Relaxed structures from a DFT study of interstitial B at the 30° Shockley partial in Si (Fd-3m)

They can include metastable forms and reference structures, such as a clean host or a free molecule. Learned potentials proposed many of the starting structures, and made any amorphous part.

The defect in the dipole's cell (BSi576, net moment 1 μB), relaxed in r2SCAN:
577
Lattice="20.5541 -18.8822 0.9265 19.5229 18.8822 -0.7957 0 0 15.3992" pbc="T T T"
Si 11.99 9.034 -0.313
Si 27.57 9.809 -0.267
Si 25.377 6.672 -0.162
Si 25.36 9.019 -0.178
Si 14.231 9.813 -0.202
Si 14.258 12.18 -0.186
Si 16.546 3.531 -0.077
Si 23.214 3.53 -0.05
Si 16.496 5.888 -0.147
Si 23.167 5.882 -0.114
Si 18.721 6.666 -0.117
Si 18.705 9.022 -0.137
Si 20.929 9.805 -0.131
Si 20.941 12.161 -0.107
Si 23.16 12.947 -0.131
Si 16.501 12.953 -0.119
Si 16.561 15.313 -0.052
Si 23.199 15.304 -0.069
Si 21.008 2.739 -0.031
Si 18.804 16.106 -0.023
Si 12.378 -0.413 0.145
Si 18.902 -0.4 0.095
Si 14.549 0.388 0.075
Si 21.103 0.386 0.082
Si 19.044 -2.753 0.188
Si 12.422 -2.783 0.269
Si 25.752 -2.744 0.27
Si 28.086 -6.656 0.412
Si 10.289 -6.043 0.435
Si 10.285 -3.733 0.437
Si 30.321 -5.831 0.512
Si 30.324 -3.439 0.459
Si 8.05 -6.738 0.553
Si 5.882 -2.774 0.669
Si 32.598 -2.712 0.822
Si 5.962 -0.392 0.842
Si 3.802 0.411 0.927
Si 39.546 -0.407 1.05
Si 37.349 0.397 1.092
Si 4.068 2.766 1.16
Si 6.335 3.533 1.243
Si 32.81 -0.368 1.261
Si 6.377 5.898 1.322
Si 33.112 3.607 1.438
Si 33.131 5.945 1.482
Si 8.625 6.652 1.523
Si 28.693 6.721 1.622
Si 28.684 9.057 1.639
Si 10.874 9.846 1.585
Si 9.187 -0.628 1.718
Si 10.948 2.695 1.685
Si 30.905 2.876 1.689
Si 13.132 5.882 1.686
Si 15.356 9.029 1.736
Si 13.17 3.518 1.768
Si 26.54 3.545 1.816
Si 19.837 5.881 1.819
Si 26.498 5.898 1.752
Si 15.364 6.668 1.762
Si 22.054 6.664 1.81
Si 22.035 9.017 1.792
Si 17.589 9.807 1.784
Si 24.251 9.8 1.756
Si 24.254 12.148 1.777
Si 17.611 12.165 1.806
Si 19.84 12.951 1.825
Si 17.673 2.743 1.873
Si 24.342 2.746 1.873
Si 19.889 3.526 1.882
Si 19.896 15.308 1.891
Si 22.12 16.106 1.878
Si 22.261 -0.4 1.997
Si 28.825 -0.37 1.982
Si 11.244 0.367 2.041
Si 17.795 0.391 2.017
Si 24.463 0.392 1.969
Si 17.963 -16.118 2.091
Si 20.189 -15.32 2.075
Si 20.238 -12.963 2.15
Si 20.175 -3.536 2.122
Si 15.723 -2.755 2.135
Si 22.391 -2.753 2.131
Si 15.591 -0.401 2.051
Si 15.819 -12.16 2.204
Si 22.468 -12.178 2.169
Si 15.82 -9.811 2.231
Si 22.485 -9.818 2.2
Si 18.036 -9.027 2.195
Si 24.717 -9.038 2.25
Si 18.013 -6.675 2.184
Si 24.707 -6.675 2.231
Si 13.569 -5.909 2.246
Si 20.23 -5.891 2.176
Si 13.526 -3.555 2.197
Si 26.9 -3.522 2.235
Si 26.938 -5.885 2.311
Si 9.171 -2.889 2.329
Si 29.125 -2.698 2.318
Si 30.893 0.615 2.288
Si 29.199 -9.846 2.409
Si 11.386 -9.069 2.352
Si 11.374 -6.731 2.374
Si 31.448 -6.652 2.47
Si 6.944 -5.962 2.498
Si 6.963 -3.622 2.544
Si 33.701 -5.904 2.657
Si 33.749 -3.541 2.724
Si 7.258 0.365 2.697
Si 36.018 -2.775 2.807
Si 2.738 -0.407 2.841
Si 0.556 0.401 2.88
Si 36.296 -0.42 3.015
Si 34.129 0.382 3.101
Si 7.478 2.707 3.152
Si 34.199 2.761 3.31
Si 32.026 6.711 3.429
Si 9.746 3.436 3.541
Si 9.751 5.829 3.482
Si 11.99 9.037 3.539
Si 29.792 3.714 3.582
Si 29.785 6.023 3.554
Si 11.985 6.654 3.584
Si 14.232 9.812 3.649
Si 27.577 9.814 3.589
Si 14.313 2.737 3.735
Si 27.651 2.767 3.739
Si 16.49 5.885 3.705
Si 23.175 5.883 3.733
Si 18.717 6.666 3.734
Si 25.385 6.676 3.683
Si 18.704 9.023 3.714
Si 25.364 9.025 3.671
Si 20.929 9.808 3.719
Si 14.259 12.179 3.666
Si 20.945 12.165 3.742
Si 16.502 12.948 3.733
Si 23.168 12.951 3.718
Si 21.021 2.742 3.815
Si 16.538 3.527 3.776
Si 23.228 3.53 3.794
Si 16.565 15.305 3.8
Si 23.217 15.309 3.778
Si 18.803 16.104 3.828
Si 18.951 -0.396 3.933
Si 25.52 -0.395 3.938
Si 21.154 0.389 3.919
Si 27.694 0.4 3.881
Si 21.284 -16.114 3.988
Si 16.884 -15.316 4.041
Si 23.523 -15.318 4.018
Si 19.054 -2.75 4.037
Si 14.434 0.386 3.956
Si 16.916 -12.96 4.11
Si 23.577 -12.959 4.096
Si 19.136 -12.172 4.085
Si 19.144 -9.816 4.116
Si 21.368 -9.032 4.122
Si 21.349 -6.676 4.11
Si 16.901 -5.893 4.11
Si 23.575 -5.895 4.141
Si 16.847 -3.541 4.059
Si 23.523 -3.539 4.078
Si 12.414 -2.776 4.127
Si 25.742 -2.741 4.123
Si 12.222 -0.43 4.052
Si 25.819 -12.183 4.164
Si 12.507 -9.839 4.248
Si 25.843 -9.815 4.189
Si 14.712 -9.032 4.167
Si 14.691 -6.683 4.159
Si 28.083 -9.033 4.306
Si 28.092 -6.652 4.262
Si 10.244 -5.918 4.296
Si 10.225 -3.557 4.302
Si 30.344 -3.442 4.304
Si 8.043 -6.724 4.41
Si 30.33 -5.831 4.359
Si 5.921 -2.794 4.512
Si 32.638 -2.739 4.646
Si 6.134 -0.431 4.636
Si 3.927 0.392 4.74
Si 30.946 0.612 4.753
Si 39.549 -0.412 4.921
Si 33.008 -0.412 5.001
Si 37.378 0.398 4.958
Si 4.085 2.757 5.001
Si 6.347 3.523 5.078
Si 6.385 5.892 5.163
Si 33.135 3.603 5.262
Si 33.14 5.941 5.328
Si 30.932 2.864 5.418
Si 8.63 6.653 5.369
Si 10.874 9.854 5.437
Si 10.92 2.681 5.55
Si 13.123 5.872 5.539
Si 28.686 6.727 5.507
Si 28.683 9.062 5.508
Si 13.155 3.503 5.622
Si 26.493 5.9 5.605
Si 15.358 6.662 5.614
Si 15.354 9.026 5.587
Si 22.034 9.016 5.641
Si 17.588 9.805 5.635
Si 24.249 9.797 5.606
Si 24.248 12.145 5.632
Si 28.992 -0.337 5.743
Si 17.679 2.745 5.718
Si 24.34 2.747 5.729
Si 19.894 3.527 5.727
Si 26.537 3.548 5.659
Si 19.84 5.882 5.666
Si 22.056 6.664 5.656
Si 17.612 12.164 5.658
Si 19.842 12.952 5.676
Si 19.899 15.309 5.74
Si 22.127 16.108 5.722
Si 17.821 0.392 5.835
Si 17.971 -16.117 5.943
Si 20.193 -15.315 5.929
Si 15.626 -0.402 5.854
Si 22.248 -0.4 5.874
Si 24.446 0.394 5.861
Si 20.24 -12.958 6.002
Si 15.825 -12.158 6.05
Si 22.468 -12.169 6.022
Si 18.037 -9.027 6.047
Si 18.013 -6.674 6.038
Si 20.23 -5.89 6.029
Si 13.532 -3.559 6.045
Si 20.175 -3.536 5.975
Si 15.728 -2.756 5.976
Si 22.391 -2.752 5.986
Si 11.087 0.348 5.991
Si 15.822 -9.81 6.081
Si 22.488 -9.81 6.051
Si 24.722 -9.027 6.101
Si 24.717 -6.663 6.081
Si 13.574 -5.912 6.089
Si 26.921 -3.496 6.079
Si 11.386 -9.073 6.178
Si 11.378 -6.736 6.175
Si 26.951 -5.866 6.157
Si 29.157 -2.671 6.154
Si 29.201 -9.844 6.258
Si 31.447 -6.641 6.326
Si 9.143 -2.876 6.308
Si 6.935 -5.96 6.358
Si 6.943 -3.623 6.427
Si 33.702 -5.904 6.51
Si 33.757 -3.542 6.575
Si 36.024 -2.775 6.657
Si 2.783 -0.404 6.655
Si 0.592 0.399 6.715
Si 7.092 0.394 6.651
Si 36.293 -0.42 6.86
Si 34.128 0.388 6.927
Si 9.141 -0.623 6.964
Si 7.448 2.725 7.023
Si 34.191 2.75 7.148
Si 9.744 5.834 7.336
Si 32.023 6.707 7.273
Si 9.731 3.444 7.397
Si 29.835 3.568 7.418
Si 29.817 5.922 7.39
Si 11.981 6.654 7.434
Si 11.99 9.036 7.387
Si 27.564 9.821 7.441
Si 25.375 6.67 7.534
Si 25.358 9.018 7.522
Si 14.232 9.813 7.5
Si 14.26 12.18 7.518
Si 14.327 2.737 7.581
Si 27.652 2.77 7.581
Si 16.546 3.532 7.623
Si 23.219 3.53 7.644
Si 16.496 5.889 7.554
Si 23.166 5.882 7.585
Si 18.721 6.667 7.584
Si 18.705 9.024 7.565
Si 20.928 9.806 7.57
Si 20.939 12.163 7.596
Si 23.159 12.949 7.571
Si 16.504 12.952 7.584
Si 23.195 15.305 7.634
Si 27.862 0.428 7.691
Si 21.012 2.739 7.665
Si 16.566 15.31 7.653
Si 18.808 16.107 7.68
Si 21.294 -16.114 7.836
Si 12.377 -0.412 7.844
Si 18.907 -0.4 7.791
Si 25.635 -0.379 7.771
Si 14.547 0.389 7.774
Si 21.111 0.386 7.775
Si 16.877 -15.32 7.889
Si 23.533 -15.321 7.861
Si 23.583 -12.96 7.941
Si 19.134 -12.173 7.936
Si 16.838 -3.54 7.911
Si 23.536 -3.529 7.928
Si 19.045 -2.753 7.888
Si 16.914 -12.965 7.959
Si 25.825 -12.186 8.009
Si 19.146 -9.817 7.967
Si 25.848 -9.815 8.036
Si 14.705 -9.038 8.017
Si 21.37 -9.029 7.974
Si 14.68 -6.688 8.012
Si 21.356 -6.672 7.96
Si 16.89 -5.895 7.961
Si 23.583 -5.886 7.99
Si 12.421 -2.781 7.969
Si 25.761 -2.729 7.969
Si 12.493 -9.827 8.098
Si 28.094 -6.641 8.111
Si 10.287 -6.039 8.138
Si 10.283 -3.73 8.138
Si 28.086 -9.026 8.155
Si 30.328 -5.806 8.214
Si 30.341 -3.403 8.159
Si 8.047 -6.729 8.259
Si 5.879 -2.773 8.372
Si 32.639 -2.727 8.491
Si 5.954 -0.392 8.549
Si 30.941 0.506 8.521
Si 3.792 0.411 8.639
Si 33.061 -0.403 8.837
Si 39.563 -0.408 8.767
Si 37.373 0.395 8.811
Si 4.066 2.766 8.862
Si 6.333 3.533 8.944
Si 6.377 5.899 9.022
Si 33.105 3.531 9.119
Si 33.112 5.891 9.169
Si 8.625 6.654 9.222
Si 28.69 6.715 9.314
Si 28.684 9.052 9.339
Si 10.874 9.85 9.283
Si 9.186 -0.626 9.419
Si 10.948 2.695 9.384
Si 30.887 2.776 9.367
Si 13.133 5.882 9.385
Si 26.495 5.894 9.449
Si 15.355 9.032 9.439
Si 13.171 3.518 9.467
Si 26.535 3.542 9.509
Si 19.838 5.88 9.518
Si 15.364 6.669 9.463
Si 22.054 6.663 9.51
Si 22.035 9.016 9.492
Si 17.588 9.809 9.487
Si 24.251 9.798 9.456
Si 24.253 12.147 9.477
Si 17.608 12.168 9.512
Si 19.838 12.953 9.529
Si 17.674 2.743 9.571
Si 24.337 2.743 9.572
Si 19.891 3.525 9.579
Si 19.891 15.31 9.598
Si 22.116 16.107 9.583
Si 15.592 -0.402 9.748
Si 22.255 -0.402 9.695
Si 11.244 0.368 9.74
Si 17.797 0.39 9.713
Si 24.455 0.39 9.665
Si 17.97 -16.118 9.79
Si 20.195 -15.318 9.776
Si 20.173 -3.54 9.821
Si 15.723 -2.756 9.834
Si 22.39 -2.755 9.83
Si 28.88 -0.278 9.75
Si 20.242 -12.96 9.85
Si 15.804 -12.188 9.898
Si 22.472 -12.173 9.869
Si 15.81 -9.832 9.928
Si 22.491 -9.811 9.9
Si 18.028 -9.039 9.894
Si 24.725 -9.026 9.949
Si 18.009 -6.683 9.883
Si 24.72 -6.659 9.93
Si 13.568 -5.91 9.945
Si 20.227 -5.896 9.875
Si 13.525 -3.556 9.896
Si 26.926 -3.482 9.934
Si 11.384 -9.072 10.05
Si 26.954 -5.856 10.009
Si 9.17 -2.887 10.03
Si 29.163 -2.641 10.03
Si 29.2 -9.844 10.107
Si 11.374 -6.733 10.073
Si 31.448 -6.647 10.169
Si 6.942 -5.959 10.203
Si 6.962 -3.62 10.247
Si 33.698 -5.898 10.358
Si 33.749 -3.531 10.431
Si 7.258 0.366 10.398
B 30.511 0.823 10.427
Si 36.016 -2.772 10.51
Si 2.724 -0.407 10.559
Si 0.536 0.399 10.608
Si 36.265 -0.414 10.722
Si 34.09 0.394 10.816
Si 7.477 2.708 10.852
Si 34.194 2.762 11.014
Si 32.021 6.687 11.115
Si 9.746 3.436 11.24
Si 9.751 5.829 11.181
Si 29.788 5.966 11.222
Si 11.99 9.036 11.236
Si 29.769 3.636 11.292
Si 11.985 6.654 11.282
Si 27.579 9.806 11.29
Si 14.314 2.736 11.434
Si 16.491 5.884 11.405
Si 23.175 5.881 11.433
Si 18.717 6.665 11.434
Si 25.385 6.673 11.382
Si 18.704 9.022 11.414
Si 25.364 9.022 11.37
Si 14.229 9.819 11.351
Si 20.928 9.807 11.419
Si 14.251 12.189 11.372
Si 20.945 12.164 11.443
Si 23.168 12.95 11.418
Si 16.495 12.957 11.438
Si 21.017 2.74 11.514
Si 27.607 2.762 11.454
Si 16.539 3.526 11.475
Si 23.224 3.528 11.494
Si 16.55 15.317 11.511
Si 23.218 15.308 11.479
Si 18.79 16.106 11.535
Si 18.946 -0.399 11.631
Si 25.476 -0.408 11.645
Si 21.148 0.387 11.617
Si 27.63 0.409 11.625
Si 21.278 -16.115 11.694
Si 16.882 -15.319 11.739
Si 23.52 -15.319 11.721
Si 19.051 -2.753 11.735
Si 12.224 -0.431 11.75
Si 14.436 0.385 11.654
Si 16.912 -12.964 11.808
Si 23.576 -12.959 11.797
Si 19.132 -12.175 11.783
Si 19.142 -9.819 11.815
Si 21.366 -9.035 11.821
Si 21.347 -6.679 11.808
Si 16.897 -5.899 11.809
Si 23.572 -5.898 11.839
Si 16.844 -3.545 11.758
Si 23.52 -3.544 11.777
Si 12.415 -2.777 11.826
Si 25.738 -2.747 11.822
Si 25.817 -12.183 11.864
Si 12.503 -9.858 11.939
Si 25.843 -9.815 11.887
Si 14.706 -9.043 11.863
Si 14.688 -6.691 11.857
Si 28.082 -9.032 12.004
Si 28.091 -6.65 11.96
Si 10.244 -5.92 11.994
Si 10.225 -3.559 12.001
Si 30.344 -3.445 12.006
Si 8.045 -6.729 12.11
Si 30.328 -5.833 12.059
Si 5.921 -2.793 12.214
Si 32.621 -2.727 12.349
Si 6.136 -0.43 12.336
Si 3.929 0.392 12.443
Si 30.833 0.661 12.418
Si 39.49 -0.407 12.646
Si 32.9 -0.384 12.68
Si 37.293 0.394 12.701
Si 4.085 2.757 12.701
Si 6.347 3.522 12.778
Si 6.384 5.891 12.863
Si 33.127 3.612 12.963
Si 33.133 5.947 13.026
Si 30.925 2.878 13.149
Si 8.629 6.651 13.067
Si 10.873 9.848 13.135
Si 10.921 2.681 13.249
Si 13.124 5.872 13.238
Si 28.699 6.687 13.197
Si 28.69 9.033 13.198
Si 13.156 3.503 13.321
Si 26.49 5.9 13.308
Si 15.358 6.662 13.313
Si 15.353 9.026 13.285
Si 22.035 9.015 13.34
Si 17.587 9.805 13.334
Si 24.251 9.795 13.305
Si 24.25 12.143 13.33
Si 17.678 2.743 13.417
Si 24.325 2.743 13.434
Si 19.893 3.526 13.427
Si 26.517 3.552 13.375
Si 19.84 5.88 13.365
Si 22.056 6.663 13.356
Si 17.611 12.165 13.356
Si 19.841 12.952 13.374
Si 19.897 15.309 13.439
Si 22.125 16.107 13.421
Si 28.943 -0.347 13.457
Si 17.82 0.39 13.535
Si 20.18 -15.319 13.632
Si 15.626 -0.403 13.553
Si 22.226 -0.404 13.578
Si 24.417 0.391 13.569
Si 17.951 -16.119 13.65
Si 20.232 -12.962 13.702
Si 15.821 -12.16 13.748
Si 22.462 -12.173 13.721
Si 18.035 -9.029 13.745
Si 18.01 -6.676 13.737
Si 20.227 -5.893 13.728
Si 13.531 -3.562 13.743
Si 20.171 -3.539 13.674
Si 15.727 -2.758 13.675
Si 22.386 -2.755 13.684
Si 11.091 0.348 13.69
Si 15.819 -9.812 13.78
Si 22.484 -9.814 13.75
Si 24.718 -9.032 13.8
Si 24.712 -6.669 13.779
Si 13.573 -5.916 13.786
Si 26.913 -3.508 13.781
Si 11.387 -9.083 13.87
Si 11.377 -6.743 13.871
Si 26.946 -5.876 13.857
Si 29.148 -2.684 13.855
Si 29.2 -9.847 13.956
Si 31.443 -6.651 14.024
Si 9.146 -2.877 14.007
Si 6.937 -5.963 14.056
Si 6.946 -3.625 14.125
Si 33.689 -5.891 14.216
Si 33.728 -3.522 14.293
Si 7.1 0.395 14.347
Si 35.992 -2.764 14.368
Si 2.779 -0.405 14.35
Si 0.584 0.398 14.409
Si 36.128 -0.397 14.604
Si 9.146 -0.624 14.661
Si 33.908 0.423 14.701
Si 7.45 2.726 14.721
Si 34.155 2.78 14.868
Si 9.744 5.834 15.035
Si 32.025 6.713 14.976
Si 9.732 3.445 15.096
Si 29.836 3.56 15.133
Si 29.822 5.913 15.102
Si 11.982 6.653 15.133
Si 14.327 2.736 15.281
Si 27.647 2.768 15.287
Si 27.82 0.422 15.386
Si 21.289 -16.116 15.535
Si 25.614 -0.394 15.465
Si 16.859 -15.321 15.596
Si 23.529 -15.323 15.56
Si 23.579 -12.963 15.64
Si 19.127 -12.176 15.636
Si 16.837 -3.54 15.61
Si 23.527 -3.535 15.626
Si 16.905 -12.963 15.661
Si 25.822 -12.191 15.708
Si 19.142 -9.818 15.666
Si 25.843 -9.822 15.735
Si 14.705 -9.037 15.716
Si 21.367 -9.033 15.673
Si 14.68 -6.687 15.711
Si 21.351 -6.676 15.659
Si 16.89 -5.894 15.661
Si 23.578 -5.893 15.689
Si 12.491 -9.823 15.797
Si 28.081 -9.037 15.854
